Relaxed structures from a DFT study of C2H2 adsorbed on Al/Ni-terminated NiAl(110)

They can include metastable forms and reference structures, such as a clean host or a free molecule. Learned potentials proposed many of the starting structures, and made any amorphous part.

A slab (Al32C2H2Ni32), relaxed in rev-vdW-DF2 with the first 32 atoms held:
68
Lattice="9.9787 0 0 -3.3262 9.408 0 0 0 22.5" pbc="T T F"
Ni 0 0 6
Al 2.495 0 6
Ni 4.989 0 6
Al 7.484 0 6
Al -0.832 2.352 6
Ni 1.663 2.352 6
Al 4.158 2.352 6
Ni 6.652 2.352 6
Ni -1.663 4.704 6
Al 0.832 4.704 6
Ni 3.326 4.704 6
Al 5.821 4.704 6
Al -2.495 7.056 6
Ni 0 7.056 6
Al 2.495 7.056 6
Ni 4.989 7.056 6
Al 0.832 1.176 8.037
Ni 3.326 1.176 8.037
Al 5.821 1.176 8.037
Ni 8.316 1.176 8.037
Ni 0 3.528 8.037
Al 2.495 3.528 8.037
Ni 4.989 3.528 8.037
Al 7.484 3.528 8.037
Al -0.832 5.88 8.037
Ni 1.663 5.88 8.037
Al 4.158 5.88 8.037
Ni 6.653 5.88 8.037
Ni -1.663 8.232 8.037
Al 0.832 8.232 8.037
Ni 3.326 8.232 8.037
Al 5.821 8.232 8.037
Al 2.495 0 10.027
Ni 5.006 0.017 10.037
Ni 6.642 2.33 10.038
Ni 1.65 2.352 10.019
Al 4.14 2.365 10.039
Ni -1.659 4.692 10.019
Ni 3.322 4.716 10.019
Al 5.821 4.704 10.027
Al -2.476 7.043 10.039
Ni 0.013 7.056 10.019
Ni 5 7.078 10.038
Ni 6.636 9.391 10.037
Al 7.484 0 10.122
Al 9.127 2.324 10.116
Al 0.832 4.704 10.055
Al 2.515 7.084 10.116
Ni 3.291 1.17 11.944
Ni 4.983 3.563 11.943
Ni 6.659 5.845 11.943
Ni -1.628 8.238 11.944
Ni 0.021 3.557 11.992
Ni 1.643 5.851 11.992
Al 0.849 1.187 12.145
Al 5.73 1.24 12.098
Al 7.489 3.548 12.145
Al 4.153 5.86 12.145
Al 0.815 8.221 12.145
Al 5.912 8.168 12.098
Al 2.495 3.528 12.166
Al -0.832 5.88 12.166
Ni 8.368 1.25 12.251
Ni 3.274 8.158 12.251
C 6.911 0.405 13.501
C 4.731 9.003 13.501
H 6.499 0.696 14.481
H 5.142 8.71 14.481

A slab (Al32C2H2Ni32), relaxed in rev-vdW-DF2 with the first 32 atoms held:
68
Lattice="9.9787 0 0 -3.3262 9.408 0 0 0 22.5" pbc="T T F"
Ni 0 0 6
Al 2.495 0 6
Ni 4.989 0 6
Al 7.484 0 6
Al -0.832 2.352 6
Ni 1.663 2.352 6
Al 4.158 2.352 6
Ni 6.652 2.352 6
Ni -1.663 4.704 6
Al 0.832 4.704 6
Ni 3.326 4.704 6
Al 5.821 4.704 6
Al -2.495 7.056 6
Ni 0 7.056 6
Al 2.495 7.056 6
Ni 4.989 7.056 6
Al 0.832 1.176 8.037
Ni 3.326 1.176 8.037
Al 5.821 1.176 8.037
Ni 8.316 1.176 8.037
Ni 0 3.528 8.037
Al 2.495 3.528 8.037
Ni 4.989 3.528 8.037
Al 7.484 3.528 8.037
Al -0.832 5.88 8.037
Ni 1.663 5.88 8.037
Al 4.158 5.88 8.037
Ni 6.653 5.88 8.037
Ni -1.663 8.232 8.037
Al 0.832 8.232 8.037
Ni 3.326 8.232 8.037
Al 5.821 8.232 8.037
Ni 1.663 2.352 10.021
Ni 6.652 2.352 10.028
Ni 3.341 4.725 10.044
Al 5.847 4.715 10.04
Al 7.483 7.028 10.04
Ni 0 7.056 10.028
Al 2.496 7.085 10.04
Ni 4.989 7.056 10.03
Al 4.131 9.397 10.04
Ni 6.638 9.387 10.044
Al 2.481 0 10.067
Ni 4.937 0.037 10.089
Al -0.827 2.339 10.067
Al 4.153 2.365 10.067
Ni -1.611 4.667 10.089
Al 0.845 4.704 10.067
Ni 8.261 1.119 11.957
Ni 3.294 1.199 12.049
Ni 0.032 3.505 12.049
Ni 5.044 3.585 11.957
Ni 6.659 5.876 11.992
Ni 1.699 5.95 11.957
Ni -1.699 8.162 11.957
Ni 3.32 8.236 11.992
Al 0.778 1.1 12.122
Al 2.548 3.604 12.122
Al 5.817 1.19 12.153
Al 7.488 3.514 12.153
Al -0.817 5.881 12.153
Al 4.173 5.902 12.2
Al 0.817 8.231 12.153
Al 5.806 8.21 12.2
C 2.237 1.946 13.53
C 1.088 2.759 13.529
H 2.665 1.644 14.496
H 0.66 3.061 14.495

A slab (Al32C2H2Ni32), relaxed in rev-vdW-DF2 with the first 32 atoms held:
68
Lattice="9.9787 0 0 -3.3262 9.408 0 0 0 22.5" pbc="T T F"
Ni 0 0 6
Al 2.495 0 6
Ni 4.989 0 6
Al 7.484 0 6
Al -0.832 2.352 6
Ni 1.663 2.352 6
Al 4.158 2.352 6
Ni 6.652 2.352 6
Ni -1.663 4.704 6
Al 0.832 4.704 6
Ni 3.326 4.704 6
Al 5.821 4.704 6
Al -2.495 7.056 6
Ni 0 7.056 6
Al 2.495 7.056 6
Ni 4.989 7.056 6
Al 0.832 1.176 8.037
Ni 3.326 1.176 8.037
Al 5.821 1.176 8.037
Ni 8.316 1.176 8.037
Ni 0 3.528 8.037
Al 2.495 3.528 8.037
Ni 4.989 3.528 8.037
Al 7.484 3.528 8.037
Al -0.832 5.88 8.037
Ni 1.663 5.88 8.037
Al 4.158 5.88 8.037
Ni 6.653 5.88 8.037
Ni -1.663 8.232 8.037
Al 0.832 8.232 8.037
Ni 3.326 8.232 8.037
Al 5.821 8.232 8.037
Al 2.477 0.006 10.034
Ni 4.978 0.031 10.027
Ni 6.627 2.325 10.047
Ni 1.629 2.361 10.027
Al 4.127 2.365 10.035
Ni -1.649 4.702 10.033
Al 0.833 4.71 10.05
Ni 3.333 4.703 10.019
Al 5.838 4.708 10.037
Ni 6.62 9.406 10.038
Al 9.117 2.333 10.101
Al -2.468 7.052 10.058
Ni 0.035 7.082 10.06
Al 2.512 7.072 10.072
Ni 4.989 7.07 10.072
Al 4.128 9.391 10.062
Ni 3.247 1.198 11.932
Ni 4.996 3.542 11.941
Ni 0.011 3.553 11.979
Ni 6.709 5.841 11.982
Ni 1.68 5.863 11.964
Ni -1.585 8.246 11.987
Ni 8.175 1.052 12.088
Al 0.788 1.18 12.149
Al 7.503 3.517 12.139
Ni 3.525 8.039 12.11
Al 5.961 8.164 12.137
Al 5.688 1.276 12.178
Al 2.488 3.529 12.16
Al 4.208 5.783 12.162
Al -0.789 5.891 12.18
Al 0.926 8.297 12.166
C 7.017 0.187 13.447
C 2.414 8.97 13.518
H 7.557 0.315 14.396
H 2.064 8.659 14.513
